Relaxed structures: P4/nmm BaZrN2(001) on F-43m CdTe(100)

5 cells of BaZrN2(001) on 4 of CdTe(100), with [2-10] along [01-1]; the film is strained by −0.8% and −0.8% in the plane and +1.1% along its normal. The learned potential PET-MAD placed the film on the substrate, for up to three pairs of terminations. DFT then relaxed up to 6 Å on each side of the interface, with the rest of the substrate held and the rest of the film rigid, and the same atoms of each slab alone.

The interface (30 Ba, 28 Cd, 60 N, 28 Te and 30 Zr atoms), relaxed in r2SCAN+rVV10:
176
Lattice="0 9.2304 0 -9.2304 0 0 0 0 60.48" pbc="T T F"
Cd -6.926 2.304 7.325
Cd -2.311 6.919 7.325
Te -4.296 2.308 7.356
Te -0.323 2.311 7.361
Te -8.912 6.923 7.356
Te -4.938 6.926 7.361
Cd -4.615 0.003 9.04
Cd 0 0.001 9.037
Cd -4.615 4.616 9.037
Cd 0 4.618 9.04
Te -6.925 0.015 10.687
Te -6.922 4.602 10.687
Te -2.309 4.63 10.687
Te -2.307 9.217 10.687
Cd -6.923 2.308 12.312
Cd -2.308 2.308 12.312
Cd -6.923 6.923 12.312
Cd -2.308 6.923 12.312
Te -4.615 2.308 13.944
Te 0 2.308 13.944
Te -4.615 6.923 13.944
Te 0 6.923 13.944
Cd -4.615 0 15.575
Cd 0 0 15.575
Cd -4.615 4.615 15.575
Cd 0 4.615 15.575
Te -6.923 0 17.207
Te -2.308 0 17.207
Te -6.923 4.615 17.207
Te -2.308 4.615 17.207
Cd -6.923 2.308 18.839
Cd -2.308 2.308 18.839
Cd -6.923 6.923 18.839
Cd -2.308 6.923 18.839
Te -4.615 2.308 20.471
Te 0 2.308 20.471
Te -4.615 6.923 20.471
Te 0 6.923 20.471
Cd -4.615 0 22.102
Cd 0 0 22.102
Cd -4.615 4.615 22.102
Cd 0 4.615 22.102
Te -6.924 4.595 23.674
Te -6.92 9.116 23.673
Te -2.305 4.69 23.758
Te -2.294 9.199 23.806
Cd -7.161 2.22 25.156
Cd -2.391 2.367 25.335
Cd -6.792 6.861 25.358
Cd -2.044 6.91 25.546
Te -4.882 2.656 26.857
Te -0.077 1.996 26.961
Te -4.527 6.983 27.063
Te -8.899 6.636 27.199
Cd -7.664 4.008 28.133
Cd -5.311 0.244 28.191
Ba -2.539 8.349 29.928
Ba -1.158 4.766 29.991
Ba -6.501 6.699 30.107
Ba -8.501 1.036 30.17
Ba -4.525 3.069 30.243
N -5.625 0.192 30.327
N -7.392 3.977 30.303
N -1.893 2.057 30.518
N -3.599 5.732 30.534
N -0.093 7.662 30.571
Zr -7.425 3.916 32.35
Zr -5.556 0.211 32.366
Zr -1.879 2.045 32.475
Zr -3.697 5.768 32.487
Zr -0.035 7.586 32.515
N -6.487 2.068 33.069
N -9.224 2.985 33.149
N -5.588 4.817 33.133
N -3.76 1.135 33.18
N -2.802 3.894 33.235
N -8.312 5.724 33.188
N -4.657 7.618 33.173
N -7.378 8.535 33.175
N -0.941 0.221 33.264
N -1.872 6.673 33.292
Zr -8.315 1.145 33.92
Zr -4.659 2.982 33.92
Zr -0.939 4.814 33.934
Zr -6.482 6.672 33.92
Zr -2.807 8.529 33.938
N -8.332 1.135 35.92
N -4.64 2.982 35.92
N -0.948 4.828 35.92
N -6.486 6.674 35.92
N -2.794 8.52 35.92
Ba -5.564 0.214 36.122
Ba -1.872 2.06 36.122
Ba -7.41 3.906 36.122
Ba -3.718 5.753 36.122
Ba -0.026 7.598 36.122
Ba -8.333 1.137 38.676
Ba -4.641 2.983 38.676
Ba -0.949 4.829 38.676
Ba -6.487 6.675 38.676
Ba -2.795 8.521 38.676
N -5.564 0.213 38.879
N -1.872 2.059 38.879
N -7.41 3.905 38.879
N -3.718 5.751 38.879
N -0.026 7.597 38.879
Zr -5.565 0.213 40.876
Zr -1.873 2.059 40.876
Zr -7.411 3.905 40.876
Zr -3.719 5.751 40.876
Zr -0.027 7.597 40.876
N -0.949 0.212 41.627
N -3.719 1.136 41.622
N -6.488 2.058 41.627
N -0.026 2.982 41.622
N -2.796 3.905 41.627
N -5.565 4.828 41.622
N -8.334 5.751 41.627
N -1.873 6.674 41.622
N -4.642 7.597 41.627
N -7.411 8.52 41.622
Zr -8.334 1.137 42.374
Zr -4.642 2.983 42.374
Zr -0.949 4.829 42.374
Zr -6.488 6.675 42.374
Zr -2.795 8.521 42.374
N -8.332 1.135 44.371
N -4.64 2.982 44.371
N -0.948 4.828 44.371
N -6.486 6.674 44.371
N -2.794 8.52 44.371
Ba -5.564 0.214 44.572
Ba -1.872 2.06 44.572
Ba -7.41 3.906 44.572
Ba -3.718 5.753 44.572
Ba -0.026 7.598 44.572
Ba -8.333 1.137 47.127
Ba -4.641 2.983 47.127
Ba -0.949 4.829 47.127
Ba -6.487 6.675 47.127
Ba -2.795 8.521 47.127
N -5.564 0.213 47.329
N -1.872 2.059 47.329
N -7.41 3.905 47.329
N -3.718 5.751 47.329
N -0.026 7.597 47.329
Zr -5.564 0.212 49.324
Zr -1.872 2.058 49.324
Zr -7.411 3.904 49.324
Zr -3.718 5.75 49.324
Zr -0.026 7.596 49.324
N -0.949 0.208 50.06
N -3.718 1.13 50.056
N -6.487 2.054 50.06
N -0.025 2.976 50.056
N -2.795 3.901 50.06
N -5.564 4.823 50.056
N -8.333 5.747 50.06
N -1.871 6.669 50.056
N -4.641 7.593 50.06
N -7.41 8.515 50.056
Zr -8.333 1.132 50.809
Zr -4.641 2.978 50.809
Zr -0.949 4.824 50.809
Zr -6.487 6.67 50.809
Zr -2.795 8.517 50.809
N -8.333 1.126 52.79
N -4.64 2.972 52.79
N -0.948 4.818 52.79
N -6.487 6.664 52.79
N -2.794 8.51 52.79
Ba -5.556 0.212 53.163
Ba -1.864 2.058 53.163
Ba -7.402 3.904 53.163
Ba -3.71 5.75 53.163
Ba -0.018 7.596 53.163

The strained slab of P4/nmm BaZrN2(001) alone (30 Ba, 60 N and 30 Zr atoms), relaxed in r2SCAN+rVV10:
120
Lattice="0 9.2304 0 -9.2304 0 0 0 0 38.4" pbc="T T F"
Ba -8.311 1.131 7.753
Ba -4.617 2.974 7.755
Ba -0.927 4.823 7.757
Ba -6.464 6.667 7.755
Ba -2.771 8.514 7.758
N -5.562 0.202 8.034
N -1.869 2.048 8.034
N -7.407 3.895 8.033
N -3.715 5.739 8.034
N -0.023 7.587 8.034
Zr -5.555 0.204 10.013
Zr -1.862 2.05 10.014
Zr -7.401 3.896 10.013
Zr -3.709 5.742 10.014
Zr -0.016 7.588 10.014
N -0.941 0.203 10.762
N -3.709 1.127 10.761
N -6.479 2.05 10.762
N -0.017 2.973 10.762
N -2.786 3.896 10.763
N -5.555 4.819 10.762
N -8.325 5.742 10.761
N -1.863 6.665 10.761
N -4.633 7.588 10.761
N -7.401 8.511 10.763
Zr -8.325 1.127 11.506
Zr -4.633 2.973 11.506
Zr -0.94 4.819 11.506
Zr -6.479 6.665 11.506
Zr -2.787 8.511 11.506
N -8.325 1.126 13.5
N -4.633 2.972 13.5
N -0.941 4.818 13.5
N -6.479 6.664 13.5
N -2.787 8.511 13.5
Ba -5.557 0.205 13.701
Ba -1.865 2.051 13.701
Ba -7.403 3.897 13.701
Ba -3.711 5.743 13.701
Ba -0.019 7.589 13.701
Ba -8.326 1.128 16.256
Ba -4.634 2.974 16.256
Ba -0.942 4.82 16.256
Ba -6.48 6.666 16.256
Ba -2.788 8.512 16.256
N -5.557 0.204 16.458
N -1.865 2.05 16.458
N -7.403 3.896 16.458
N -3.711 5.742 16.458
N -0.019 7.588 16.458
Zr -5.558 0.203 18.455
Zr -1.866 2.05 18.455
Zr -7.404 3.896 18.455
Zr -3.712 5.742 18.455
Zr -0.02 7.588 18.455
N -0.943 0.203 19.206
N -3.712 1.127 19.202
N -6.481 2.049 19.206
N -0.02 2.973 19.202
N -2.789 3.895 19.206
N -5.558 4.819 19.202
N -8.327 5.741 19.206
N -1.866 6.665 19.202
N -4.635 7.587 19.206
N -7.404 8.511 19.202
Zr -8.327 1.128 19.953
Zr -4.635 2.974 19.953
Zr -0.943 4.82 19.953
Zr -6.481 6.666 19.953
Zr -2.789 8.512 19.953
N -8.325 1.126 21.95
N -4.633 2.972 21.95
N -0.941 4.818 21.95
N -6.479 6.664 21.95
N -2.787 8.511 21.95
Ba -5.557 0.205 22.151
Ba -1.865 2.051 22.151
Ba -7.403 3.897 22.151
Ba -3.711 5.743 22.151
Ba -0.019 7.589 22.151
Ba -8.326 1.128 24.706
Ba -4.634 2.974 24.706
Ba -0.942 4.82 24.706
Ba -6.48 6.666 24.706
Ba -2.788 8.512 24.706
N -5.557 0.204 24.908
N -1.865 2.05 24.908
N -7.403 3.896 24.908
N -3.711 5.742 24.908
N -0.019 7.588 24.908
Zr -5.558 0.202 26.903
Zr -1.866 2.048 26.903
Zr -7.404 3.895 26.903
Zr -3.712 5.741 26.903
Zr -0.02 7.587 26.903
N -0.942 0.199 27.639
N -3.711 1.121 27.636
N -6.48 2.045 27.639
N -0.019 2.967 27.636
N -2.788 3.891 27.639
N -5.557 4.813 27.636
N -8.326 5.737 27.639
N -1.865 6.659 27.636
N -4.634 7.583 27.639
N -7.403 8.505 27.636
Zr -8.326 1.123 28.388
Zr -4.634 2.969 28.388
Zr -0.942 4.815 28.388
Zr -6.48 6.661 28.388
Zr -2.788 8.507 28.388
N -8.326 1.117 30.369
N -4.634 2.963 30.369
N -0.942 4.809 30.369
N -6.48 6.655 30.369
N -2.788 8.501 30.369
Ba -5.549 0.202 30.742
Ba -1.857 2.048 30.742
Ba -7.395 3.894 30.742
Ba -3.703 5.74 30.742
Ba -0.011 7.587 30.742

The interface (30 Ba, 28 Cd, 60 N, 28 Te and 30 Zr atoms), relaxed in r2SCAN+rVV10:
176
Lattice="0 9.2304 0 -9.2304 0 0 0 0 64" pbc="T T F"
Te -0.024 2.299 7.317
Te -4.64 6.915 7.317
Cd -9.229 0.595 9.388
Cd -9.217 4.02 9.378
Cd -4.614 5.21 9.388
Cd -4.602 8.635 9.378
Te -6.919 0.006 10.902
Te -2.306 0.007 10.913
Te -6.921 4.622 10.913
Te -2.304 4.622 10.902
Cd -6.899 2.311 12.557
Cd -2.329 2.32 12.559
Cd -6.945 6.935 12.559
Cd -2.283 6.926 12.557
Te -4.615 2.308 14.179
Te 0 2.308 14.179
Te -4.615 6.923 14.179
Te 0 6.923 14.179
Cd -4.615 0 15.811
Cd 0 0 15.811
Cd -4.615 4.615 15.811
Cd 0 4.615 15.811
Te -6.923 0 17.443
Te -2.308 0 17.443
Te -6.923 4.615 17.443
Te -2.308 4.615 17.443
Cd -6.923 2.308 19.075
Cd -2.308 2.308 19.075
Cd -6.923 6.923 19.075
Cd -2.308 6.923 19.075
Te -4.615 2.308 20.706
Te 0 2.308 20.706
Te -4.615 6.923 20.706
Te 0 6.923 20.706
Cd -4.615 0 22.338
Cd 0 0 22.338
Cd -4.615 4.615 22.338
Cd 0 4.615 22.338
Te -6.923 0 23.97
Te -2.308 0 23.97
Te -6.923 4.615 23.97
Te -2.308 4.615 23.97
Cd -2.314 2.282 25.623
Cd -6.881 6.9 25.579
Cd -2.336 6.945 25.565
Cd -6.89 2.337 25.652
Te -9.228 7.039 27.124
Te -4.598 6.918 27.23
Te -0.003 2.255 27.314
Te -4.577 2.255 27.36
Cd -0.676 4.699 28.439
Cd -3.711 4.619 28.59
Cd -5.63 9.126 28.72
Cd -8.33 9.174 28.822
Te -2.08 5.355 30.747
Te -7.234 7.943 31.366
Ba -8.36 4.84 33.036
Ba -4.489 6.679 33.102
Ba -1.025 8.69 33.07
Ba -6.378 1.403 33.218
Ba -2.741 3.019 33.226
N -7.403 7.63 33.439
N -3.607 0.339 33.534
N -9.205 2.204 33.54
N -5.544 4.022 33.535
N -1.808 5.928 33.547
Zr -3.662 0.316 35.507
Zr -9.201 2.174 35.51
Zr -5.524 4.04 35.509
Zr -1.807 5.88 35.519
Zr -7.365 7.703 35.47
N -8.262 0.306 36.233
N -4.592 2.174 36.235
N -3.667 4.955 36.249
N -5.534 8.622 36.223
N -1.818 1.254 36.266
N -7.356 3.096 36.279
N -0.899 4.028 36.264
N -6.448 5.892 36.26
N -9.183 6.803 36.26
N -2.736 7.714 36.291
Zr -6.43 1.25 36.992
Zr -2.745 3.101 36.994
Zr -8.281 4.945 36.997
Zr -4.59 6.794 36.995
Zr -0.889 8.643 36.996
N -6.43 1.256 38.991
N -2.738 3.102 38.991
N -8.276 4.948 38.991
N -4.584 6.794 38.991
N -0.892 8.64 38.991
Ba -3.662 0.334 39.192
Ba -9.2 2.18 39.192
Ba -5.508 4.026 39.192
Ba -1.816 5.873 39.192
Ba -7.354 7.719 39.192
Ba -6.431 1.257 41.747
Ba -2.739 3.103 41.747
Ba -8.277 4.949 41.747
Ba -4.585 6.795 41.747
Ba -0.893 8.642 41.747
N -3.662 0.333 41.949
N -9.2 2.179 41.949
N -5.508 4.025 41.949
N -1.816 5.871 41.949
N -7.354 7.717 41.949
Zr -3.663 0.333 43.947
Zr -9.201 2.179 43.947
Zr -5.509 4.025 43.947
Zr -1.817 5.871 43.947
Zr -7.355 7.717 43.947
N -8.278 0.332 44.697
N -1.817 1.256 44.693
N -4.586 2.178 44.697
N -7.355 3.102 44.693
N -0.894 4.024 44.697
N -3.663 4.948 44.693
N -6.432 5.871 44.697
N -9.201 6.794 44.693
N -2.74 7.717 44.697
N -5.509 8.64 44.693
Zr -6.432 1.257 45.444
Zr -2.74 3.103 45.444
Zr -8.278 4.949 45.444
Zr -4.586 6.795 45.444
Zr -0.893 8.641 45.444
N -6.43 1.256 47.441
N -2.738 3.102 47.441
N -8.276 4.948 47.441
N -4.584 6.794 47.441
N -0.892 8.64 47.441
Ba -3.662 0.334 47.643
Ba -9.2 2.18 47.643
Ba -5.508 4.026 47.643
Ba -1.816 5.873 47.643
Ba -7.354 7.719 47.643
Ba -6.431 1.257 50.197
Ba -2.739 3.103 50.197
Ba -8.277 4.949 50.197
Ba -4.585 6.795 50.197
Ba -0.893 8.642 50.197
N -3.662 0.333 50.399
N -9.2 2.179 50.399
N -5.508 4.025 50.399
N -1.816 5.871 50.399
N -7.354 7.717 50.399
Zr -3.663 0.332 52.395
Zr -9.201 2.178 52.395
Zr -5.509 4.024 52.395
Zr -1.816 5.87 52.395
Zr -7.355 7.716 52.395
N -8.277 0.329 53.13
N -1.815 1.25 53.127
N -4.585 2.175 53.13
N -7.354 3.096 53.127
N -0.893 4.021 53.13
N -3.662 4.942 53.127
N -6.431 5.867 53.13
N -9.2 6.789 53.127
N -2.739 7.713 53.13
N -5.508 8.635 53.127
Zr -6.431 1.252 53.88
Zr -2.739 3.098 53.88
Zr -8.277 4.944 53.88
Zr -4.585 6.791 53.88
Zr -0.893 8.637 53.88
N -6.431 1.246 55.86
N -2.738 3.092 55.86
N -8.277 4.938 55.86
N -4.585 6.784 55.86
N -0.892 8.63 55.86
Ba -3.654 0.332 56.233
Ba -9.192 2.178 56.233
Ba -5.5 4.024 56.233
Ba -1.808 5.87 56.233
Ba -7.346 7.716 56.233
